Relaxed structures: CsRbSn2O3

Hydrostatic pressure was applied to CsRbSn2O3. The atoms and the lattice relaxed at each pressure.

CsRbSn2O3 (R-3m), relaxed in r2SCAN+rVV10 (our DFT code):
{"group": "R-3m", "cell": {"a": 6.1, "c": 15.792}, "sites": [["Cs", "3a", 0, 0, 0], ["O", "9d", 0, 0.5, 0.5], ["Rb", "3b", 0, 0, 0.5], ["Sn", "6c", 0, 0, 0.2328]]}

CsRbSn2O3 (R-3m), relaxed in LDA (CP2K):
{"group": "R-3m", "cell": {"a": 6.06, "c": 15.477}, "sites": [["Cs", "3a", 0, 0, 0], ["O", "9d", 0, 0.5, 0.5], ["Rb", "3b", 0, 0, 0.5], ["Sn", "6c", 0, 0, 0.2333]]}

CsRbSn2O3 (R-3m), at 1.5 GPa, relaxed in r2SCAN (our DFT code):
{"group": "R-3m", "cell": {"a": 6.073, "c": 15.584}, "sites": [["Cs", "3a", 0, 0, 0], ["O", "9d", 0, 0.5, 0.5], ["Rb", "3b", 0, 0, 0.5], ["Sn", "6c", 0, 0, 0.2341]]}

CsRbSn2O3 (R-3m), at 1.5 GPa, relaxed in PBEsol (our DFT code):
{"group": "R-3m", "cell": {"a": 6.059, "c": 15.241}, "sites": [["Cs", "3a", 0, 0, 0], ["O", "9d", 0, 0.5, 0.5], ["Rb", "3b", 0, 0, 0.5], ["Sn", "6c", 0, 0, 0.2364]]}

CsRbSn2O3 (R-3m), at 1.5 GPa, relaxed in r2SCAN-L (VASP):
{"group": "R-3m", "cell": {"a": 6.086, "c": 15.48}, "sites": [["Cs", "3a", 0, 0, 0], ["O", "9d", 0, 0.5, 0.5], ["Rb", "3b", 0, 0, 0.5], ["Sn", "6c", 0, 0, 0.2354]]}

CsRbSn2O3 (R-3m), at 1.5 GPa, relaxed in r2SCAN+rVV10 (our DFT code):
{"group": "R-3m", "cell": {"a": 6.037, "c": 15.344}, "sites": [["Cs", "3a", 0, 0, 0], ["O", "9d", 0, 0.5, 0.5], ["Rb", "3b", 0, 0, 0.5], ["Sn", "6c", 0, 0, 0.2358]]}

CsRbSn2O3 (R-3m), at 1.5 GPa, relaxed in LDA (CP2K):
{"group": "R-3m", "cell": {"a": 5.997, "c": 15.067}, "sites": [["Cs", "3a", 0, 0, 0], ["O", "9d", 0, 0.5, 0.5], ["Rb", "3b", 0, 0, 0.5], ["Sn", "6c", 0, 0, 0.2362]]}

CsRbSn2O3 (R-3m), at 3 GPa, relaxed in r2SCAN (our DFT code):
{"group": "R-3m", "cell": {"a": 6.015, "c": 15.214}, "sites": [["Cs", "3a", 0, 0, 0], ["O", "9d", 0, 0.5, 0.5], ["Rb", "3b", 0, 0, 0.5], ["Sn", "6c", 0, 0, 0.2367]]}

CsRbSn2O3 (R-3m), at 3 GPa, relaxed in PBEsol (our DFT code):
{"group": "R-3m", "cell": {"a": 5.996, "c": 14.9}, "sites": [["Cs", "3a", 0, 0, 0], ["O", "9d", 0, 0.5, 0.5], ["Rb", "3b", 0, 0, 0.5], ["Sn", "6c", 0, 0, 0.2391]]}

CsRbSn2O3 (R-3m), at 3 GPa, relaxed in r2SCAN-L (VASP):
{"group": "R-3m", "cell": {"a": 6.029, "c": 15.143}, "sites": [["Cs", "3a", 0, 0, 0], ["O", "9d", 0, 0.5, 0.5], ["Rb", "3b", 0, 0, 0.5], ["Sn", "6c", 0, 0, 0.2378]]}

CsRbSn2O3 (R-3m), at 3 GPa, relaxed in r2SCAN+rVV10 (our DFT code):
{"group": "R-3m", "cell": {"a": 5.981, "c": 15.029}, "sites": [["Cs", "3a", 0, 0, 0], ["O", "9d", 0, 0.5, 0.5], ["Rb", "3b", 0, 0, 0.5], ["Sn", "6c", 0, 0, 0.2382]]}

CsRbSn2O3 (R-3m), at 3 GPa, relaxed in LDA (CP2K):
{"group": "R-3m", "cell": {"a": 5.942, "c": 14.779}, "sites": [["Cs", "3a", 0, 0, 0], ["O", "9d", 0, 0.5, 0.5], ["Rb", "3b", 0, 0, 0.5], ["Sn", "6c", 0, 0, 0.2384]]}

CsRbSn2O3 (R-3m), at 4.5 GPa, relaxed in r2SCAN (our DFT code):
{"group": "R-3m", "cell": {"a": 5.964, "c": 14.941}, "sites": [["Cs", "3a", 0, 0, 0], ["O", "9d", 0, 0.5, 0.5], ["Rb", "3b", 0, 0, 0.5], ["Sn", "6c", 0, 0, 0.2388]]}

CsRbSn2O3 (R-3m), at 4.5 GPa, relaxed in PBEsol (our DFT code):
{"group": "R-3m", "cell": {"a": 5.941, "c": 14.649}, "sites": [["Cs", "3a", 0, 0, 0], ["O", "9d", 0, 0.5, 0.5], ["Rb", "3b", 0, 0, 0.5], ["Sn", "6c", 0, 0, 0.2412]]}

CsRbSn2O3 (R-3m), at 4.5 GPa, relaxed in r2SCAN-L (VASP):
{"group": "R-3m", "cell": {"a": 5.976, "c": 14.879}, "sites": [["Cs", "3a", 0, 0, 0], ["O", "9d", 0, 0.5, 0.5], ["Rb", "3b", 0, 0, 0.5], ["Sn", "6c", 0, 0, 0.2399]]}

CsRbSn2O3 (R-3m), at 4.5 GPa, relaxed in r2SCAN+rVV10 (our DFT code):
{"group": "R-3m", "cell": {"a": 5.932, "c": 14.79}, "sites": [["Cs", "3a", 0, 0, 0], ["O", "9d", 0, 0.5, 0.5], ["Rb", "3b", 0, 0, 0.5], ["Sn", "6c", 0, 0, 0.2401]]}

CsRbSn2O3 (R-3m), at 4.5 GPa, relaxed in LDA (CP2K):
{"group": "R-3m", "cell": {"a": 5.894, "c": 14.557}, "sites": [["Cs", "3a", 0, 0, 0], ["O", "9d", 0, 0.5, 0.5], ["Rb", "3b", 0, 0, 0.5], ["Sn", "6c", 0, 0, 0.2402]]}

CsRbSn2O3 (R-3m), at 6 GPa, relaxed in r2SCAN (our DFT code):
{"group": "R-3m", "cell": {"a": 5.918, "c": 14.728}, "sites": [["Cs", "3a", 0, 0, 0], ["O", "9d", 0, 0.5, 0.5], ["Rb", "3b", 0, 0, 0.5], ["Sn", "6c", 0, 0, 0.2405]]}

CsRbSn2O3 (R-3m), at 6 GPa, relaxed in PBEsol (our DFT code):
{"group": "R-3m", "cell": {"a": 5.891, "c": 14.451}, "sites": [["Cs", "3a", 0, 0, 0], ["O", "9d", 0, 0.5, 0.5], ["Rb", "3b", 0, 0, 0.5], ["Sn", "6c", 0, 0, 0.243]]}

CsRbSn2O3 (R-3m), at 6 GPa, relaxed in r2SCAN-L (VASP):
{"group": "R-3m", "cell": {"a": 5.928, "c": 14.668}, "sites": [["Cs", "3a", 0, 0, 0], ["O", "9d", 0, 0.5, 0.5], ["Rb", "3b", 0, 0, 0.5], ["Sn", "6c", 0, 0, 0.2416]]}

CsRbSn2O3 (R-3m), at 6 GPa, relaxed in r2SCAN+rVV10 (our DFT code):
{"group": "R-3m", "cell": {"a": 5.887, "c": 14.597}, "sites": [["Cs", "3a", 0, 0, 0], ["O", "9d", 0, 0.5, 0.5], ["Rb", "3b", 0, 0, 0.5], ["Sn", "6c", 0, 0, 0.2417]]}

CsRbSn2O3 (R-3m), at 6 GPa, relaxed in LDA (CP2K):
{"group": "R-3m", "cell": {"a": 5.85, "c": 14.378}, "sites": [["Cs", "3a", 0, 0, 0], ["O", "9d", 0, 0.5, 0.5], ["Rb", "3b", 0, 0, 0.5], ["Sn", "6c", 0, 0, 0.2418]]}
